Relaxed structures: In0.1875Ga0.8125Sb/In0.4375Al0.5625As0.75Sb0.25 on GaSb(001)

Each layer is strained to the substrate's lattice, and an alloy is one quasirandom cell.

Bulk In0.4375Al0.5625As0.75Sb0.25, strained in its (001) plane (9 Al, 12 As, 7 In and 4 Sb atoms), relaxed in r2SCAN+rVV10:
32
Lattice="8.6394 0 0 0 8.6394 0 0 0 11.6017" pbc="T T T"
In 8.513 4.232 0.742
Al 8.602 0.08 0.824
In 4.451 4.255 0.792
Al 4.353 0.072 0.857
As 2.148 8.604 2.117
As 6.486 0.054 2.235
Sb 2.138 4.388 2.309
As 6.509 4.284 2.439
Al 6.56 6.538 3.592
Al 2.062 6.654 3.643
Al 6.481 2.115 3.708
In 2.176 2.035 3.779
As 8.619 6.619 5.008
As 8.519 2.043 5.107
Sb 4.323 6.502 5.073
As 4.454 2.137 5.176
Al 8.595 0.001 6.472
Al 4.359 0.083 6.539
Al 4.351 4.23 6.535
In 8.612 4.337 6.452
As 2.146 0.048 7.731
As 6.49 8.573 7.827
As 2.246 4.255 7.858
As 6.395 4.36 7.96
In 2.183 6.51 9.241
Al 6.46 6.521 9.2
In 2.162 2.1 9.422
In 6.475 2.081 9.405
Sb 8.529 6.576 10.824
As 8.624 2.033 10.929
Sb 4.435 6.591 10.865
As 4.333 2.038 10.968

A superlattice of the two layers (14 Al, 18 As, 20 Ga, 14 In and 30 Sb atoms), relaxed in r2SCAN:
96
Lattice="8.6394 0 0 0 8.6394 0 0 0 36.211" pbc="T T T"
Ga 8.621 4.341 0.746
Ga 4.337 4.254 0.771
In 8.596 8.626 0.832
Ga 4.374 0.083 0.859
Sb 2.172 4.311 2.295
Sb 6.467 4.336 2.336
Sb 2.26 0.025 2.407
Sb 6.388 0.006 2.505
Ga 2.192 2.192 3.907
Ga 6.448 2.209 3.933
Ga 6.423 6.448 3.941
Ga 2.227 6.462 3.872
Sb 0.021 6.477 5.331
Sb 0.007 2.176 5.37
Sb 4.314 2.184 5.522
Sb 4.308 6.465 5.536
Ga 4.317 0.007 7.079
In 0.009 4.337 7.092
Ga 4.316 4.32 7.076
In 0.006 8.634 7.081
Sb 2.252 0.001 8.734
Sb 6.391 -0.001 8.729
Sb 2.268 4.323 8.706
Sb 6.375 4.325 8.7
Ga 2.215 2.185 10.242
Ga 6.425 2.182 10.245
Ga 2.218 6.459 10.246
Ga 6.423 6.461 10.25
Sb 0.006 2.258 11.695
Sb 0.005 6.384 11.698
Sb 4.314 2.174 11.853
Sb 4.315 6.466 11.856
In 0.024 0.003 13.311
Ga 4.304 -0.001 13.356
Ga 0.003 4.318 13.356
Ga 4.317 4.32 13.414
Sb 6.403 0.003 14.907
Sb 6.491 4.314 14.935
Sb 2.149 4.316 14.953
Sb 2.243 8.63 14.981
Ga 6.469 6.512 16.434
Ga 2.183 2.149 16.503
Ga 6.453 2.125 16.453
Ga 2.17 6.476 16.516
Sb 8.615 2.037 17.967
Sb 4.341 2.082 18.047
Sb 4.36 6.545 18.012
Sb 8.6 6.573 17.989
In 8.507 4.288 19.571
Al 8.612 -0.001 19.671
In 4.452 4.328 19.679
Al 4.344 8.613 19.679
As 2.153 8.569 20.973
As 6.481 0.012 21.068
Sb 2.121 4.395 21.168
As 6.523 4.301 21.299
Al 6.48 2.105 22.54
Al 6.564 6.53 22.473
Al 2.057 6.641 22.527
In 2.175 2.027 22.616
Sb 4.323 6.498 23.948
As 8.617 6.617 23.89
As 8.515 2.034 23.95
As 4.454 2.132 24.021
Al 8.593 0.006 25.338
In 8.61 4.323 25.323
Al 4.358 0.086 25.402
Al 4.351 4.221 25.402
As 2.144 0.052 26.597
As 2.248 4.25 26.734
As 6.488 8.58 26.694
As 6.391 4.356 26.836
In 2.18 6.516 28.115
Al 6.458 6.528 28.068
In 2.162 2.094 28.303
In 6.473 2.076 28.289
Sb 4.438 6.615 29.74
Sb 8.523 6.583 29.701
As 8.623 2.034 29.816
As 4.332 2.02 29.854
In 8.511 4.239 31.228
In 4.451 4.261 31.236
Al 8.6 0.082 31.317
Al 4.354 0.073 31.379
As 2.128 8.601 32.636
As 6.508 0.059 32.763
Sb 2.159 4.399 32.766
As 6.483 4.285 32.901
Al 6.569 6.511 34.081
Al 2.051 6.631 34.144
Al 6.485 2.152 34.216
In 2.165 2.067 34.262
As 8.614 6.438 35.507
As 8.528 2.23 35.622
Sb 4.329 6.534 35.557
As 4.436 2.128 35.658
